Relaxed point defects in CuCd2GaS4 (Cm)

Each is one defect in a periodic cell, named by the atoms that it adds and removes. Nearby atoms may have rearranged, and its site needn't be the most stable one. Unless it was free, the lattice is the bulk crystal's, which may come from another functional.

Cu in place of one S atom (Cd12Cu7Ga6S23, charge -1), relaxed in r2SCAN:
48
Lattice="4.2688 -5.8838 6.0908 4.2688 5.8838 6.0908 -10.4023 -5.8838 6.0564" pbc="T T T"
Ga -1.525 -1.971 2.779
S -1.484 -3.917 4.222
S -1.503 -0.002 4.18
S 2.288 -1.891 4.665
S 2.29 1.894 4.666
S -5.089 -4.098 5.081
Cd 0.835 -3.86 5.329
Cd 0.77 0.001 5.358
Cu -3.041 -3.96 6.121
Cu -3.03 -0.003 6.097
S 4.336 -3.896 7.259
S -2.907 -1.961 7.34
S 4.416 -0.001 7.281
S 4.327 3.899 7.265
S -3.013 -5.886 7.433
S 0.658 -3.865 7.894
S 0.738 0.005 7.894
S -6.629 -2.088 7.994
Cd -7.917 -7.379 8.076
Cd -7.914 -4.393 8.082
Cd -0.807 -5.878 8.576
Cd -0.802 -1.896 8.718
Cd -0.804 1.905 8.722
Ga 2.75 -3.922 8.866
Ga 2.805 -0.001 8.907
Ga -4.527 -1.938 8.982
Ga -4.747 -5.878 9.086
Cu -6.858 -5.882 10.116
S 2.786 -1.974 10.308
S -4.557 0.004 10.284
S -4.36 -8.069 10.454
S -4.359 -3.693 10.468
S -0.748 -5.882 11.049
S 6.457 0.001 11.003
S -0.808 -1.786 11.167
Cd 5.103 -2.024 11.421
Cd -2.092 -7.897 11.547
Cd -2.088 -3.864 11.548
Cu -6.146 -7.819 11.971
Cu -6.144 -3.947 11.985
Cd -2.454 -0.009 11.98
Cu 8.482 0 12.109
Cu 1.237 -1.931 12.208
S 1.364 -3.928 13.429
S 4.923 -2.01 13.986
S -2.363 -3.797 14.082
Cd -3.763 -5.886 14.588
Ga -0.263 -3.947 15.064

Cu in place of one S atom (Cd12Cu7Ga6S23, charge -3), relaxed in r2SCAN:
48
Lattice="4.2688 -5.8838 6.0908 4.2688 5.8838 6.0908 -10.4023 -5.8838 6.0564" pbc="T T T"
Ga -1.551 -1.921 2.832
S -1.506 0.001 4.167
S -1.564 -3.555 4.394
S 2.286 -1.911 4.616
S 2.277 1.906 4.623
S -5.131 -4.111 5.01
Cd 0.765 -3.856 5.259
Cd 0.765 -0.008 5.364
Cu -3.128 -3.901 6.13
S 4.321 -3.938 7.283
S -2.903 -1.899 7.312
S 4.299 3.937 7.28
S -3.049 -5.884 7.382
S 0.662 -3.895 7.845
S 0.833 0.004 7.841
S -6.608 -2.108 7.953
Cd -7.897 -7.362 8.108
Cd -7.874 -4.432 8.125
Cd -0.83 -5.876 8.505
Cd -0.714 -1.831 8.617
Cd -0.719 1.833 8.623
Ga 2.728 -3.962 8.92
Ga -4.5 -1.88 8.92
Ga 3.25 0.002 8.954
Ga -4.78 -5.868 9.068
S -4.341 -8.147 10.348
S -4.584 0.004 10.278
Cu -6.716 -5.893 10.43
S -4.343 -3.608 10.368
S 2.713 -2.317 10.473
S 6.417 -0.001 10.892
S -0.79 -5.887 10.991
S -0.847 -1.785 11.096
Cd 5.036 -2.03 11.361
Cd -2.129 -7.911 11.504
Cd -2.122 -3.862 11.505
Cu -6.133 -7.988 11.913
Cu -6.15 -3.8 11.909
Cd -2.481 -0.018 11.963
Cu 1.232 -5.886 12.075
Cu 8.383 0.003 12.08
Cu 1.158 -1.98 12.22
S -5.635 -5.89 12.755
S 1.371 -3.988 13.397
S 4.921 -1.984 13.943
S -2.335 -3.788 14.041
Cd -3.802 -5.889 14.446
Ga -0.228 -4.002 15.005

Cu in place of one Ga atom (Cd12Cu7Ga5S24, charge -2), relaxed in r2SCAN:
48
Lattice="4.2688 -5.8838 6.0908 4.2688 5.8838 6.0908 -10.4023 -5.8838 6.0564" pbc="T T T"
Ga -1.487 -1.961 2.825
S -1.468 -3.921 4.209
S -1.472 0.002 4.235
S -5.046 -3.927 4.971
S 2.251 -1.976 4.96
S 2.25 1.976 4.962
Cd 0.797 -3.921 5.398
Cd 0.829 0 5.363
Cu -3.03 -3.956 6.097
S -2.9 -5.89 7.287
S 4.406 -3.926 7.325
S -2.933 -1.963 7.329
S 4.418 -0.004 7.295
S 4.402 3.923 7.326
S -6.583 -5.88 7.943
S 0.715 0.001 7.923
S 0.713 -3.928 7.951
Cd -8.056 -7.773 8.533
Cd -8.053 -3.985 8.536
Cd -0.852 -5.879 8.595
Cd -0.785 -1.964 8.617
Cd -0.784 1.966 8.616
Cu -4.5 -5.908 8.934
Ga 2.785 -3.917 8.914
Ga 2.793 -0.001 8.903
Ga -4.555 -2.008 8.978
S -4.528 -7.885 10.317
S -4.529 -3.891 10.318
S 2.803 -1.964 10.303
S -4.519 -0.003 10.318
S -0.816 -5.884 11.064
S -0.773 -1.961 11.062
S 6.513 0.001 11.06
Cd -2.281 -7.868 11.437
Cd -2.281 -3.901 11.436
Cd 5.068 -1.962 11.491
Cd -2.247 -0.004 11.552
Cu -6.093 -7.87 12.08
Cu -6.09 -3.905 12.078
Cu -6.119 -0.003 12.113
Cu 1.192 -5.891 12.158
Cu 1.245 -1.939 12.184
S 1.336 -3.933 13.421
S -2.341 -7.84 14.015
S -2.343 -3.92 14.013
S 4.979 -1.95 14.042
Cd -3.815 -5.879 14.65
Ga -0.288 -3.886 15.065

Cu in place of one Ga atom (Cd12Cu7Ga5S24, charge -1, atomic moments summing to 0.9 μB), loosely relaxed in r2SCAN:
48
Lattice="4.2688 -5.8838 6.0908 4.2688 5.8838 6.0908 -10.4023 -5.8838 6.0564" pbc="T T T"
Ga -1.489 -1.956 2.816
S -1.459 -3.924 4.195
S -1.472 0.002 4.232
S -5.066 -3.935 4.965
S 2.258 -1.976 4.962
S 2.26 1.974 4.965
Cd 0.837 -0.001 5.347
Cd 0.812 -3.922 5.378
Cu -3.079 -3.958 6.101
S -2.902 -5.886 7.309
S 4.409 -3.928 7.325
S -2.927 -1.975 7.338
S 4.42 -0.004 7.291
S 4.407 3.925 7.324
S -6.577 -5.882 7.949
S 0.714 -3.923 7.935
S 0.719 0.003 7.909
Cd -8.056 -7.771 8.542
Cd -8.055 -3.989 8.544
Cd -0.804 -5.877 8.596
Cd -0.752 -1.956 8.61
Cd -0.751 1.963 8.61
Cu -4.478 -5.898 8.943
Ga 2.781 -3.924 8.907
Ga 2.792 -0.003 8.89
Ga -4.579 -2.009 8.977
S -4.528 -7.881 10.32
S -4.527 -3.895 10.321
S 2.813 -1.961 10.29
S -4.519 -0.005 10.309
S -0.82 -5.887 11.064
S -0.793 -1.957 11.056
S 6.524 0.001 11.062
Cd -2.288 -7.866 11.453
Cd -2.289 -3.907 11.454
Cd 5.084 -1.964 11.471
Cd -2.273 -0.007 11.568
Cu -6.084 -7.876 12.084
Cu -6.081 -3.902 12.086
Cu -6.11 -0.003 12.116
Cu 1.162 -5.89 12.186
Cu 1.195 -1.933 12.191
S 1.343 -3.916 13.427
S -2.35 -7.841 14.016
S -2.348 -3.92 14.016
S 4.98 -1.951 14.027
Cd -3.821 -5.879 14.657
Ga -0.307 -3.885 15.066

Cd in place of one S atom (Cd13Cu6Ga6S23, charge +2), relaxed in r2SCAN:
48
Lattice="4.2688 -5.8838 6.0908 4.2688 5.8838 6.0908 -10.4023 -5.8838 6.0564" pbc="T T T"
Ga -1.508 -1.99 2.88
S -1.486 -3.937 4.262
S -1.463 0.003 4.294
S -5.104 -3.873 4.986
S 2.248 -2.013 4.98
S 2.249 2.029 4.989
Cd 0.913 0.007 5.342
Cd 0.791 -3.947 5.464
Cu -3.062 -3.958 6.033
Cu 4.247 -5.885 6.125
Cu 4.223 -1.973 6.126
Cu 4.229 1.966 6.123
Cu -2.305 0.006 6.474
S -2.936 -1.997 7.322
S 4.391 -0.002 7.326
S -2.965 -5.884 7.355
S 4.364 -3.925 7.362
S 4.364 3.924 7.359
S -6.728 -5.878 7.904
S 0.731 0.014 7.913
S 0.654 -7.753 8.045
S 0.657 -3.987 8.041
Cd -8.135 -7.907 8.581
Cd -8.139 -3.856 8.592
Cd -0.697 -1.935 8.612
Cd -0.702 1.964 8.615
Cd -0.898 -5.866 8.768
Ga -4.677 -5.883 8.861
Ga -4.61 -1.944 8.929
Ga 2.789 0.002 8.947
Ga 2.759 -3.885 8.974
S -4.646 -7.847 10.277
S -4.627 -3.928 10.284
S -4.562 -0.004 10.322
S 2.783 -1.939 10.356
S -0.836 -2.023 11.071
S 6.522 0.008 11.098
Cd -2.422 -7.912 11.377
Cd -2.37 -3.92 11.35
Cd -2.253 -0.011 11.459
Cd -0.348 -5.945 11.561
Cd 5.058 -1.922 11.558
Cu 1.204 -1.925 12.127
S 1.336 -3.879 13.422
S -2.352 -7.777 13.926
S -2.352 -3.983 13.911
Cd -3.89 -5.874 14.715
Ga -0.347 -3.95 15.014

Cd in place of one S atom (Cd13Cu6Ga6S23, charge -2), relaxed in r2SCAN:
48
Lattice="4.2688 -5.8838 6.0908 4.2688 5.8838 6.0908 -10.4023 -5.8838 6.0564" pbc="T T T"
Ga -1.519 -1.76 2.772
S -1.394 -3.436 4.226
S -1.486 0.001 4.259
S -5.006 -3.975 5.002
S 2.319 -1.953 4.987
S 2.325 1.947 4.986
Cd 0.83 0 5.345
Cd 0.794 -3.849 5.441
Cu -3.039 -3.216 5.765
Cu 4.256 -1.949 6.221
Cu 4.26 1.943 6.227
S 4.402 -4.006 7.316
S 4.404 4.002 7.318
S -2.934 -1.826 7.47
S 4.312 -0.003 7.468
S 0.756 0.001 7.881
S -6.507 -5.88 8.027
S 0.625 -4.05 7.967
Cd -1.344 -5.889 8.321
Cd -8.091 -7.782 8.575
Cd -8.096 -3.982 8.574
Cd -0.636 -1.946 8.594
Cd -0.634 1.948 8.6
Ga 2.75 -4.122 8.865
Ga -4.197 -5.885 9.09
Ga -4.595 -1.933 9.072
Ga 2.713 0.001 9.336
S 2.884 -2.44 10.311
S -4.525 0.002 10.403
S -4.535 -8.093 10.542
S -4.532 -3.672 10.543
S -0.866 -5.888 10.867
S -0.731 -1.913 11.088
S 6.431 0.001 11.077
Cd -2.218 -7.875 11.517
Cd -2.212 -3.897 11.51
Cd 5.073 -2.041 11.53
Cd -2.281 -0.007 11.63
Cu 1.241 -2.661 11.855
Cd 1.847 0.006 11.894
Cu 1.082 -5.885 12.095
S 1.342 -4.055 13.558
S -2.344 -7.831 14.066
S -2.341 -3.931 14.061
S 4.895 -1.831 14.054
Cd -3.904 -5.878 14.671
Ga -0.322 -3.949 15.158
Cu -1.928 -5.887 18.137

Cd in place of one S atom (Cd13Cu6Ga6S23, charge -4), relaxed in r2SCAN:
48
Lattice="4.2688 -5.8838 6.0908 4.2688 5.8838 6.0908 -10.4023 -5.8838 6.0564" pbc="T T T"
Ga -1.584 -1.861 2.939
S -1.53 0.04 4.293
S -1.597 -3.484 4.465
S 2.249 -1.936 4.739
S 2.144 2.066 4.947
S -5.244 -4.159 5.053
Cd 0.741 -3.828 5.276
Cd 0.83 0.004 5.404
Cu 4.164 -2.114 5.977
Cu 4.087 -5.859 6.071
Cu -3.241 -3.905 6.094
Cu 4.096 2.092 6.121
S -2.38 -5.9 6.848
S 4.748 -0.014 6.798
S 4.403 -3.954 7.383
S -3.022 -1.952 7.387
S 4.253 3.998 7.422
Ga -4.638 -6.113 7.554
S 0.751 -3.974 7.86
S 0.76 -0.029 7.903
S -6.67 -2.126 8.054
Cd -7.946 -7.243 8.231
Cd -7.904 -4.436 8.512
Cd -0.72 -1.969 8.475
Cd -0.766 -5.842 8.71
Cd -0.75 1.811 8.672
Ga 2.779 -3.982 8.962
Ga -4.587 -1.882 9.036
Ga 3.16 0.053 9.036
Cd -5.707 -5.71 10.028
S -4.643 0.047 10.317
S 2.721 -2.29 10.418
S -4.448 -8.178 10.479
S -4.451 -3.386 10.696
S -0.804 -1.932 10.923
S 6.394 0.025 10.971
S -0.893 -5.932 11.15
Cd 4.925 -1.907 11.535
Cd -2.245 -7.973 11.606
Cd -2.184 -3.858 11.602
Cd -2.57 -0.229 11.955
Cu 1.127 -2.053 12.126
Cu 1.167 -5.89 12.182
S 1.312 -3.964 13.475
S -2.402 -3.76 14.121
S 4.884 -1.986 14.109
Cd -3.824 -5.881 14.54
Ga -0.315 -3.964 15.072

Cd in place of one S atom (Cd13Cu6Ga6S23, charge +1, atomic moments summing to 0.6 μB), loosely relaxed in r2SCAN:
48
Lattice="4.2688 -5.8838 6.0908 4.2688 5.8838 6.0908 -10.4023 -5.8838 6.0564" pbc="T T T"
Ga -1.498 -1.997 2.731
S -1.37 -0.004 4.056
S -1.536 -3.908 4.205
S 2.23 -1.992 4.933
S 2.235 2.002 4.944
S -5.245 -3.715 5.047
Cd 0.753 -3.92 5.375
Cd 0.866 0.005 5.358
Cu -3.157 -3.972 5.942
Cu 4.239 -1.927 6.048
S -3.006 -5.873 7.316
S 4.379 -3.898 7.27
S 4.365 0 7.329
S 4.393 3.895 7.26
S -2.959 -2.122 7.492
Cu -2.802 0.019 7.461
S -6.691 -5.874 7.916
S 0.661 0.02 7.934
S 0.647 -3.981 7.951
Cd -8.117 -7.902 8.519
Cd -8.135 -3.864 8.532
Cd -0.936 -5.86 8.718
Cd -0.683 -1.975 8.71
Cd -0.695 2.017 8.707
Ga 2.76 -3.884 8.838
Ga -4.659 -5.879 8.942
Ga 2.746 0.008 8.91
Ga -4.703 -2 9.081
S 2.733 -1.958 10.295
S -4.578 -7.8 10.355
S -4.543 -3.97 10.363
S -4.558 0.005 10.378
S -0.975 -2.184 11.133
S 6.474 0.007 11.087
Cd 0.464 -6.075 11.177
Cd -2.228 -7.364 11.391
Cd -2.151 -4.459 11.371
Cd 5.024 -1.954 11.457
Cd -2.199 -0.014 11.475
Cu 1.104 -1.878 12.024
Cu -6.145 -3.965 12.09
Cu 8.502 -0.002 12.177
S 1.311 -3.727 13.58
S -2.346 -3.975 13.933
S -2.36 -7.787 13.956
S 4.921 -1.875 14.034
Cd -3.877 -5.867 14.694
Ga -0.423 -3.887 15.152

Cd in place of one S atom (Cd13Cu6Ga6S23, charge -1, atomic moments summing to 0.6 μB), relaxed in r2SCAN:
48
Lattice="4.2688 -5.8838 6.0908 4.2688 5.8838 6.0908 -10.4023 -5.8838 6.0564" pbc="T T T"
Ga -1.514 -1.8 2.783
S -1.418 -3.611 4.168
S -1.479 -0.003 4.267
S -5.045 -3.964 4.999
S 2.284 -1.963 5.018
S 2.29 1.959 5.017
Cd 0.786 -3.88 5.448
Cd 0.829 0 5.386
Cu -3.045 -3.264 5.738
Cu 4.262 -1.988 6.187
Cu 4.264 1.979 6.194
S 4.425 -4 7.337
S 4.427 3.994 7.34
S -2.922 -1.852 7.433
S 4.375 -0.004 7.396
S 0.76 0.002 7.945
S -6.47 -5.878 8.038
S 0.619 -4.048 7.978
Cd -1.297 -5.888 8.416
Cd -8.069 -7.771 8.608
Cd -8.073 -3.987 8.606
Cd -0.661 -1.963 8.609
Cd -0.659 1.969 8.608
Ga 2.754 -4.09 8.873
Ga -4.586 -1.944 9.044
Ga -4.188 -5.878 9.054
Ga 2.795 -0.001 9.139
S 2.862 -2.273 10.251
S -4.523 0.002 10.379
S -4.543 -8.034 10.495
S -4.541 -3.728 10.5
S -0.863 -5.887 10.927
S -0.766 -1.921 11.091
S 6.457 0 11.091
Cd -2.248 -7.863 11.53
Cd -2.241 -3.905 11.525
Cd 5.063 -2.009 11.536
Cd -2.3 -0.005 11.633
Cu 1.239 -2.619 11.828
Cd 1.708 0.002 12.041
Cu 1.115 -5.887 12.099
S 1.352 -4.034 13.522
S -2.348 -7.838 14.071
S -2.346 -3.92 14.067
S 4.891 -1.832 14.065
Cd -3.869 -5.877 14.693
Ga -0.315 -3.936 15.13
Cu -1.902 -5.888 18.166

Cd in place of one S atom (Cd13Cu6Ga6S23, charge -3, atomic moments summing to 0.6 μB), loosely relaxed in r2SCAN:
48
Lattice="4.2688 -5.8838 6.0908 4.2688 5.8838 6.0908 -10.4023 -5.8838 6.0564" pbc="T T T"
Ga -1.559 -1.871 2.909
S -1.527 0.015 4.283
S -1.57 -3.533 4.389
S 2.237 -1.929 4.77
S 2.203 1.975 4.818
S -5.222 -4.132 5.094
Cd 0.729 -3.841 5.32
Cd 0.805 0.005 5.45
Cu 4.159 -2.114 6.017
Cu -3.179 -3.872 6.077
Cu 4.12 2.115 6.076
S -2.25 -5.879 6.761
S 4.652 0.001 6.841
S 4.338 -3.97 7.359
S -2.99 -1.938 7.398
S 4.274 4 7.373
Ga -4.428 -6.022 7.526
S 0.705 -3.891 7.908
S 0.76 -0.008 7.946
S -6.695 -2.122 8.041
Cd -7.996 -7.323 8.303
Cd -7.968 -4.447 8.37
Cd -0.752 -1.895 8.627
Cd -0.685 -5.871 8.68
Cd -0.766 1.836 8.698
Ga 2.749 -3.999 8.972
Ga -4.602 -1.884 9.003
Ga 3.13 0.013 9.055
Cd -5.663 -5.804 10.04
S -4.661 0.022 10.322
S 2.717 -2.322 10.441
S -4.457 -8.202 10.512
S -4.459 -3.476 10.593
S 6.362 0.009 10.966
S -0.868 -5.903 11.121
S -0.892 -1.812 11.11
Cd 4.974 -1.996 11.474
Cd -2.227 -7.93 11.598
Cd -2.202 -3.865 11.585
Cd -2.636 -0.068 12.054
Cu 8.325 0.019 12.127
Cu 1.176 -5.886 12.187
Cu 1.133 -2.04 12.151
S 1.3 -3.957 13.49
S -2.422 -3.761 14.114
S 4.924 -2.022 14.052
Cd -3.865 -5.883 14.535
Ga -0.334 -3.977 15.079

Cd in place of one Ga atom (Cd13Cu6Ga5S24, charge -1), loosely relaxed in r2SCAN:
48
Lattice="4.2688 -5.8838 6.0908 4.2688 5.8838 6.0908 -10.4023 -5.8838 6.0564" pbc="T T T"
Ga -1.497 -1.954 2.831
S -1.439 -3.912 4.187
S -1.494 0.002 4.241
S -5.018 -3.938 4.967
S 2.247 -1.96 4.984
S 2.245 1.96 4.986
Cd 0.811 -3.925 5.395
Cd 0.797 -0.001 5.372
Cu -2.986 -3.898 6.031
Cu 4.258 -1.994 6.1
Cu 4.261 1.987 6.094
S -2.697 -5.889 7.121
S 4.386 -3.944 7.336
S -2.936 -1.958 7.327
S 4.414 -0.004 7.303
S 4.383 3.938 7.338
S -6.791 -5.88 7.828
S 0.718 -3.907 7.943
S 0.711 0.001 7.93
Cd -8.117 -7.844 8.577
Cd -0.744 -5.882 8.61
Cd -8.118 -3.915 8.579
Cd -0.783 -1.959 8.61
Cd -0.782 1.961 8.61
Cd -4.489 -5.887 8.894
Ga 2.774 -3.926 8.919
Ga 2.784 -0.003 8.899
Ga -4.557 -1.947 8.957
S 2.83 -1.975 10.282
S -4.539 -0.004 10.314
S -4.53 -8.04 10.433
S -4.529 -3.735 10.435
S -0.839 -5.887 11.064
S -0.748 -1.949 11.058
S 6.522 0 11.06
Cd -2.241 -0.003 11.44
Cd -2.235 -7.897 11.474
Cd -2.235 -3.877 11.475
Cd 5.08 -1.958 11.487
Cu 1.284 -1.995 12.118
Cu 1.18 -5.89 12.152
S 1.335 -3.936 13.417
S -2.343 -7.843 14.026
S -2.342 -3.918 14.028
S 4.986 -1.974 14.035
Cd -3.826 -5.879 14.656
Ga -0.286 -3.947 15.047
Cu -1.863 -5.889 18.21

Ga in place of one S atom (Cd12Cu6Ga7S23, charge +1), loosely relaxed in r2SCAN:
48
Lattice="4.2688 -5.8838 6.0908 4.2688 5.8838 6.0908 -10.4023 -5.8838 6.0564" pbc="T T T"
Ga -1.501 -1.998 2.738
S -1.329 -0.04 4.055
S -1.52 -3.952 4.166
S 2.214 -2.078 4.916
S 2.213 1.995 4.918
S -5.195 -3.788 5.036
Cd 0.898 -0.041 5.295
Cd 0.717 -3.981 5.438
Cu -3.115 -4.029 5.95
Cu -2.843 0.031 7.107
S 4.402 -3.924 7.202
S 4.37 3.85 7.226
S -2.991 -5.92 7.29
S 4.4 -0.035 7.286
S -2.949 -2.1 7.374
S -6.756 -5.919 7.899
S 0.709 -0.073 7.879
S 0.615 -4.082 8.021
Cd -8.157 -7.973 8.502
Cd -8.134 -3.852 8.509
Cd -0.725 -2.011 8.648
Cd -0.549 1.922 8.717
Ga -4.691 -5.918 8.844
Ga 2.805 -3.978 8.782
Ga -4.649 -2.014 8.932
Ga 2.785 -0.031 8.884
Cd -1.019 -5.991 8.98
S -4.582 -7.824 10.311
S -4.593 -3.983 10.27
S 2.758 -2.018 10.256
S -4.578 -0.032 10.314
Ga 0.712 -4.414 11.081
S -1.027 -2.14 11.104
S 6.467 -0.026 11.066
Cd -2.095 -7.433 11.281
Cd -2.208 -4.487 11.259
Cd 5.007 -1.969 11.516
Cd -2.275 0.031 11.462
Cu -6.164 -7.826 12.049
Cu -6.162 -3.995 12.049
Cu 1.076 -1.955 12.047
Cu -6.155 -0.043 12.093
S 1.395 -3.738 13.679
S -2.343 -7.809 13.862
S -2.331 -4.006 13.854
S 4.896 -1.867 14.082
Cd -3.853 -5.903 14.677
Ga -0.426 -3.909 15.109

Ga in place of one S atom (Cd12Cu6Ga7S23, charge +3), relaxed in r2SCAN:
48
Lattice="4.2688 -5.8838 6.0908 4.2688 5.8838 6.0908 -10.4023 -5.8838 6.0564" pbc="T T T"
Ga -1.389 -1.997 2.732
S -1.455 -0.025 4.147
S -1.383 -3.911 4.166
S 2.295 -1.912 4.892
S 2.317 1.898 4.874
S -5.071 -3.961 5
Cd 0.897 -3.9 5.325
Cd 0.806 -0.004 5.361
Cu -2.995 -3.549 5.765
Cu -2.994 0.017 6.135
Ga -3.488 -5.878 6.578
S 4.443 -3.999 7.242
S 4.457 3.807 7.197
S -2.867 -1.949 7.336
S 4.473 -0.075 7.322
S 0.781 -3.833 7.88
S 0.747 0.018 7.911
S -6.393 -5.884 7.978
Cd -8.107 -7.777 8.482
Cd -8.09 -3.985 8.461
Cd -0.697 -1.926 8.601
Cd -0.697 1.957 8.612
Ga 2.865 -3.933 8.845
Cd -0.077 -5.886 8.905
Ga -4.581 -1.917 8.873
Ga 2.806 0.001 8.868
Ga -5.446 -5.823 10.017
S 2.919 -1.987 10.242
S -4.578 0.034 10.249
S -4.479 -7.892 10.439
S -4.362 -3.781 10.353
S -0.749 -1.817 11.088
S 6.569 0.015 11.068
S -0.781 -5.853 11.181
Cd 5.203 -1.975 11.401
Cd -2.391 0.034 11.377
Cd -2.21 -7.813 11.525
Cd -2.141 -3.849 11.544
Cu 1.322 -2.324 11.847
Cu -6.04 -4.166 11.937
Cu -6.14 -7.908 12.086
Cu -6.104 -0.1 12.103
S 1.397 -3.891 13.441
S -2.354 -7.863 14.032
S -2.35 -3.877 14.035
S 5.062 -2.037 13.951
Cd -3.785 -5.871 14.685
Ga -0.316 -3.871 14.989

Ga in place of one S atom (Cd12Cu6Ga7S23, charge -1), loosely relaxed in r2SCAN:
48
Lattice="4.2688 -5.8838 6.0908 4.2688 5.8838 6.0908 -10.4023 -5.8838 6.0564" pbc="T T T"
Ga -1.514 -1.957 2.8
S -1.494 -3.88 4.167
S -1.513 0.001 4.214
S 2.214 -1.956 4.774
S 2.211 1.952 4.774
S -5.172 -4.103 5.12
Cd 0.767 -3.883 5.378
Cd 0.802 -0.005 5.37
Cu 4.183 -1.974 6
Cu 4.18 1.971 6.011
Cu -3.094 -3.895 6.056
Cu -3.073 -0.002 6.144
S -2.226 -5.886 6.828
S 4.335 -3.928 7.283
S 4.373 -0.002 7.312
S 4.325 3.928 7.289
S -2.959 -1.972 7.389
Ga -4.382 -5.849 7.64
S 0.671 -3.836 7.949
S 0.675 0.005 7.925
Cd -8.009 -7.368 8.297
Cd -8.009 -4.414 8.302
Cd -0.637 -5.878 8.725
Cd -0.827 -1.907 8.746
Cd -0.825 1.918 8.746
Ga 2.757 -3.93 8.881
Ga 2.746 0.002 8.917
Ga -4.608 -1.932 9.011
Ga -5.846 -5.882 10.019
S 2.777 -2.007 10.251
S -4.589 -0.001 10.321
S -4.467 -8.11 10.508
S -4.466 -3.648 10.523
S 6.407 -0.002 11.05
S -0.831 -5.884 11.152
S -0.889 -1.777 11.212
Cd 5.033 -2.006 11.469
Cd -2.205 -7.903 11.587
Cd -2.2 -3.858 11.583
Cu 1.193 -1.997 12.143
Cd -2.589 -0.011 12.117
Cu 8.43 -0.002 12.122
S 1.313 -3.914 13.479
S 4.94 -2.039 14.042
S -2.432 -7.987 14.122
S -2.427 -3.787 14.12
Cd -3.814 -5.885 14.644
Ga -0.336 -3.957 15.101

Ga in place of one S atom (Cd12Cu6Ga7S23, charge -3), loosely relaxed in r2SCAN:
48
Lattice="4.2688 -5.8838 6.0908 4.2688 5.8838 6.0908 -10.4023 -5.8838 6.0564" pbc="T T T"
Ga -1.551 -1.898 2.891
S -1.514 -0.001 4.261
S -1.572 -3.552 4.392
S 2.225 -1.953 4.77
S 2.202 1.984 4.787
S -5.21 -4.096 5.085
Cd 0.72 -3.855 5.348
Cd 0.813 0.006 5.439
Cu 4.168 -2.126 5.976
Cu 4.145 2.129 5.995
Cu -3.171 -3.853 6.085
S -2.337 -5.879 6.832
S 4.313 -3.962 7.346
S -2.97 -1.924 7.388
S 4.292 3.976 7.351
Ga -4.477 -6.076 7.729
S 0.682 -3.866 7.929
S 0.753 0.009 7.93
S -6.679 -2.106 8.025
Cd -7.989 -7.331 8.312
Cd -7.978 -4.422 8.337
Cd -0.694 -5.866 8.676
Cd -0.759 -1.853 8.661
Cd -0.766 1.852 8.696
Ga 2.733 -3.989 8.977
Ga -4.582 -1.896 8.993
Ga 3.166 0.011 9.02
Ga -5.822 -5.853 10.217
S -4.617 0.002 10.341
S -4.449 -8.172 10.456
S -4.453 -3.575 10.483
S 2.694 -2.321 10.467
S 6.368 0.007 10.972
S -0.864 -5.879 11.119
S -0.919 -1.793 11.142
Cd 4.969 -1.999 11.462
Cd -2.234 -7.902 11.578
Cd -2.232 -3.854 11.576
Cd -2.571 -0.009 12.116
Cu 8.347 0.007 12.111
Cu 1.187 -5.89 12.166
Cu 1.113 -2.05 12.18
S -5.636 -5.88 12.786
S 1.304 -3.97 13.487
S 4.927 -2.01 14.042
S -2.412 -3.769 14.113
Cd -3.847 -5.879 14.542
Ga -0.321 -3.993 15.082

Ga in place of one S atom (Cd12Cu6Ga7S23, charge +2, atomic moments summing to 0.8 μB), relaxed in r2SCAN:
48
Lattice="4.2688 -5.8838 6.0908 4.2688 5.8838 6.0908 -10.4023 -5.8838 6.0564" pbc="T T T"
Ga -1.382 -1.98 2.755
S -1.378 -3.9 4.188
S -1.447 -0.013 4.159
S 2.351 -1.888 4.842
S 2.314 1.934 4.855
S -5.05 -4.016 4.972
Cd 0.928 -3.873 5.293
Cd 0.834 0.008 5.338
Cu -3.012 -3.596 5.8
Cu -3.034 0.01 6.108
Ga -3.743 -5.873 6.834
S 4.47 3.871 7.233
S 4.481 -3.968 7.267
S -2.857 -1.95 7.313
S 4.468 -0.04 7.365
S -6.296 -5.886 7.925
S 0.817 -3.819 7.858
S 0.778 0.01 7.892
Cd -8.014 -7.792 8.412
Cd -7.991 -3.972 8.431
Cd -0.699 -1.917 8.587
Cd -0.698 1.936 8.587
Cd -0.089 -5.87 8.862
Ga 2.889 -3.922 8.861
Ga -4.547 -1.945 8.894
Ga 2.815 -0.005 8.913
S -4.584 0.009 10.225
Ga -5.687 -5.909 10.254
S -4.425 -3.722 10.349
S 2.886 -1.988 10.28
S -4.445 -8.042 10.392
S -0.804 -5.865 11.134
S -0.775 -1.84 11.064
S 6.582 0.022 11.06
Cd -2.209 -3.862 11.45
Cd 5.185 -1.954 11.39
Cd -2.434 0.011 11.403
Cd -2.201 -7.869 11.451
Cu 1.259 -2.272 11.897
Cu -6.077 -4.043 12.03
Cu -6.085 -7.885 12.097
Cu -6.082 -0.045 12.097
S 1.41 -3.915 13.411
S -2.31 -7.842 13.972
S -2.31 -3.913 13.97
S 5.075 -2.039 13.951
Cd -3.747 -5.878 14.668
Ga -0.284 -3.917 14.989
